Relaxed structures: I4/mmm Ca2ZnN2(110) on P63mc GaN(10-10)

2 cells of Ca2ZnN2(110) on 4 of GaN(10-10), with [1-10] along [0001]; the film is strained by +2.9% and +1.6% in the plane and −0.9% along its normal. The learned potential PET-MAD placed the film on the substrate, for up to three pairs of terminations. DFT then relaxed up to 6 Å on each side of the interface, with the rest of the substrate held and the rest of the film rigid, and the same atoms of each slab alone.

The interface (36 Ca, 56 Ga, 92 N and 18 Zn atoms), relaxed in r2SCAN+rVV10:
202
Lattice="0 5.1828 0 -12.7295 0 0 0 0 53.76" pbc="T T F"
N -9.547 3.224 7.173
N -6.364 3.224 7.173
N -3.182 3.224 7.173
N 0 3.224 7.173
Ga -9.548 5.015 7.437
Ga -6.366 5.015 7.437
Ga -3.183 5.015 7.437
Ga -0.001 5.015 7.437
Ga -11.137 2.605 7.978
Ga -7.954 2.605 7.978
Ga -4.772 2.605 7.978
Ga -1.59 2.605 7.978
N -11.139 0.658 8.052
N -7.957 0.658 8.052
N -4.774 0.658 8.052
N -1.592 0.658 8.052
N -11.137 3.223 9.898
N -7.955 3.223 9.898
N -4.773 3.223 9.898
N -1.59 3.223 9.898
Ga -11.139 5.163 9.952
Ga -7.957 5.163 9.952
Ga -4.774 5.163 9.952
Ga -1.592 5.163 9.952
N -9.549 0.646 10.816
N -6.367 0.646 10.816
N -3.184 0.646 10.816
N -0.002 0.646 10.816
Ga -9.546 2.606 10.806
Ga -6.364 2.606 10.806
Ga -3.181 2.606 10.806
Ga 0.001 2.606 10.806
Ga -9.547 0 12.655
Ga -6.365 0 12.655
Ga -3.182 0 12.655
Ga 0 0 12.655
N -9.547 3.23 12.655
N -6.365 3.23 12.655
N -3.182 3.23 12.655
N 0 3.23 12.655
N -11.138 0.639 13.573
N -7.956 0.639 13.573
N -4.774 0.639 13.573
N -1.591 0.639 13.573
Ga -11.138 2.591 13.573
Ga -7.956 2.591 13.573
Ga -4.774 2.591 13.573
Ga -1.591 2.591 13.573
Ga -11.138 0 15.411
Ga -7.956 0 15.411
Ga -4.774 0 15.411
Ga -1.591 0 15.411
N -11.138 3.23 15.411
N -7.956 3.23 15.411
N -4.774 3.23 15.411
N -1.591 3.23 15.411
N -9.547 0.639 16.329
N -6.365 0.639 16.329
N -3.182 0.639 16.329
N 0 0.639 16.329
Ga -9.547 2.591 16.329
Ga -6.365 2.591 16.329
Ga -3.182 2.591 16.329
Ga 0 2.591 16.329
Ga -9.547 0 18.167
Ga -6.365 0 18.167
Ga -3.182 0 18.167
Ga 0 0 18.167
N -9.547 3.23 18.167
N -6.365 3.23 18.167
N -3.182 3.23 18.167
N 0 3.23 18.167
N -11.138 0.639 19.085
N -7.956 0.639 19.085
N -4.774 0.639 19.085
N -1.591 0.639 19.085
Ga -11.138 2.591 19.085
Ga -7.956 2.591 19.085
Ga -4.774 2.591 19.085
Ga -1.591 2.591 19.085
Ga -11.152 0.035 20.919
Ga -1.577 0.035 20.919
N -7.936 3.201 20.94
N -4.792 3.201 20.94
N -11.127 3.265 20.926
N -1.602 3.265 20.926
Ga -7.956 5.155 20.91
Ga -4.773 5.155 20.91
N -9.549 0.643 21.798
N -6.365 0.553 21.82
N -3.18 0.643 21.798
N 0 0.724 21.818
Ga -9.54 2.587 21.827
Ga -3.189 2.587 21.827
Ga 0 2.667 21.822
Ga -6.364 2.494 21.864
Ga -9.583 0.03 23.634
Ga -3.146 0.03 23.634
Ga -6.364 4.971 23.639
Ga 0 0.262 23.722
N -9.474 3.241 23.684
N -3.254 3.241 23.685
N 0 3.472 23.656
N -6.364 3.012 23.793
N -7.945 0.366 24.506
N -4.784 0.366 24.506
N -11.118 0.896 24.546
N -1.611 0.896 24.547
Ga -11.13 2.826 24.492
Ga -1.598 2.826 24.493
Ga -7.988 2.234 24.567
Ga -4.739 2.235 24.567
Ca -8.503 4.364 26.546
Ca -4.222 4.365 26.546
N -10.909 3.701 26.569
N -1.816 3.7 26.571
Zn -12.727 3.916 26.607
N -8.183 2.065 26.714
N -4.542 2.067 26.714
Ca -10.579 1.375 26.771
Ca -2.144 1.374 26.772
Zn -6.363 1.888 26.796
Ca -8.43 1.66 29.137
Ca -4.295 1.657 29.137
Ca -10.64 4.093 29.11
Ca -2.085 4.095 29.11
N -8.209 4.337 29.118
Zn -6.363 4.306 29.081
N -4.516 4.344 29.118
Zn -12.726 1.485 29.161
N -10.889 1.466 29.174
N -1.833 1.455 29.176
Ca -10.632 1.572 31.608
N -8.204 1.565 31.608
Zn -6.363 1.592 31.607
N -4.523 1.625 31.605
Ca -2.094 1.614 31.609
Zn -12.728 4.184 31.607
N -10.888 4.216 31.605
Ca -8.458 4.205 31.609
Ca -4.267 4.163 31.608
N -1.839 4.156 31.608
Zn -12.728 1.592 34.104
N -10.888 1.625 34.101
Ca -8.458 1.614 34.105
Ca -4.267 1.572 34.105
N -1.839 1.565 34.104
Ca -10.632 4.163 34.105
N -8.204 4.156 34.104
Zn -6.363 4.184 34.104
N -4.523 4.216 34.101
Ca -2.094 4.205 34.105
Ca -10.632 1.572 36.601
N -8.204 1.565 36.6
Zn -6.363 1.592 36.6
N -4.523 1.625 36.597
Ca -2.094 1.614 36.602
Zn -12.728 4.184 36.6
N -10.888 4.216 36.597
Ca -8.458 4.205 36.602
Ca -4.267 4.163 36.601
N -1.839 4.156 36.6
Zn -12.728 1.592 39.096
N -10.888 1.625 39.094
Ca -8.458 1.614 39.098
Ca -4.267 1.572 39.097
N -1.839 1.565 39.097
Ca -10.632 4.163 39.097
N -8.204 4.156 39.097
Zn -6.363 4.184 39.096
N -4.523 4.216 39.094
Ca -2.094 4.205 39.098
Ca -10.632 1.572 41.593
N -8.204 1.565 41.593
Zn -6.363 1.592 41.593
N -4.523 1.625 41.59
Ca -2.094 1.614 41.594
Zn -12.728 4.184 41.593
N -10.888 4.216 41.59
Ca -8.458 4.205 41.594
Ca -4.267 4.163 41.593
N -1.839 4.156 41.593
N -10.891 1.6 44.084
Ca -8.438 1.595 44.063
Ca -4.296 1.592 44.061
N -1.843 1.589 44.088
Zn -0.002 1.594 44.09
Ca -10.661 4.183 44.061
N -8.208 4.181 44.088
Zn -6.367 4.186 44.09
N -4.526 4.191 44.084
Ca -2.074 4.186 44.063
Ca -10.575 1.594 46.506
N -8.215 1.586 46.502
N -4.53 1.597 46.5
Ca -2.164 1.597 46.508
N -10.895 4.189 46.5
Ca -8.529 4.188 46.508
Ca -4.21 4.186 46.506
N -1.85 4.178 46.502
Zn -6.373 1.594 46.605
Zn -0.008 4.186 46.605

The strained slab of I4/mmm Ca2ZnN2(110) alone (36 Ca, 36 N and 18 Zn atoms), relaxed in r2SCAN+rVV10:
90
Lattice="0 5.1828 0 -12.7295 0 0 0 0 33.6" pbc="T T F"
Zn -6.361 1.615 6.787
Zn -12.726 4.206 6.787
Ca -10.57 1.615 6.882
N -8.202 1.613 6.893
N -4.52 1.616 6.892
Ca -2.153 1.615 6.883
N -10.885 4.208 6.892
Ca -8.517 4.207 6.883
Ca -4.205 4.207 6.883
N -1.838 4.204 6.893
Zn -12.725 1.615 9.305
N -10.882 1.619 9.313
Ca -8.42 1.617 9.332
Ca -4.3 1.613 9.332
N -1.838 1.611 9.313
Ca -10.665 4.204 9.331
N -8.203 4.202 9.313
Zn -6.36 4.206 9.305
N -4.517 4.21 9.313
Ca -2.055 4.207 9.332
Ca -10.628 1.593 11.809
N -8.199 1.586 11.809
Zn -6.359 1.613 11.808
N -4.519 1.646 11.805
Ca -2.09 1.635 11.81
Zn -12.724 4.205 11.808
N -10.884 4.237 11.805
Ca -8.454 4.226 11.81
Ca -4.263 4.184 11.809
N -1.835 4.177 11.809
Zn -12.724 1.613 14.305
N -10.884 1.646 14.302
Ca -8.454 1.635 14.306
Ca -4.263 1.593 14.306
N -1.835 1.586 14.305
Ca -10.628 4.184 14.306
N -8.199 4.177 14.305
Zn -6.359 4.205 14.305
N -4.519 4.237 14.302
Ca -2.09 4.226 14.306
Ca -10.628 1.593 16.802
N -8.199 1.586 16.802
Zn -6.359 1.613 16.801
N -4.519 1.646 16.798
Ca -2.09 1.635 16.802
Zn -12.724 4.205 16.801
N -10.884 4.237 16.798
Ca -8.454 4.226 16.802
Ca -4.263 4.184 16.802
N -1.835 4.177 16.802
Zn -12.724 1.613 19.297
N -10.884 1.646 19.294
Ca -8.454 1.635 19.299
Ca -4.263 1.593 19.298
N -1.835 1.586 19.298
Ca -10.628 4.184 19.298
N -8.199 4.177 19.298
Zn -6.359 4.205 19.297
N -4.519 4.237 19.294
Ca -2.09 4.226 19.299
Ca -10.628 1.593 21.794
N -8.199 1.586 21.794
Zn -6.359 1.613 21.794
N -4.519 1.646 21.791
Ca -2.09 1.635 21.795
Zn -12.724 4.205 21.794
N -10.884 4.237 21.791
Ca -8.454 4.226 21.795
Ca -4.263 4.184 21.794
N -1.835 4.177 21.794
Zn -12.728 1.615 24.291
N -10.887 1.621 24.284
Ca -8.434 1.616 24.264
Ca -4.292 1.613 24.262
N -1.839 1.61 24.289
Ca -10.657 4.204 24.262
N -8.204 4.202 24.289
Zn -6.363 4.207 24.291
N -4.522 4.212 24.284
Ca -2.07 4.207 24.264
Ca -10.571 1.615 26.706
N -8.211 1.607 26.703
N -4.526 1.618 26.701
Ca -2.16 1.618 26.709
N -10.891 4.21 26.701
Ca -8.525 4.209 26.709
Ca -4.206 4.207 26.706
N -1.846 4.199 26.703
Zn -6.369 1.615 26.806
Zn -0.004 4.207 26.806
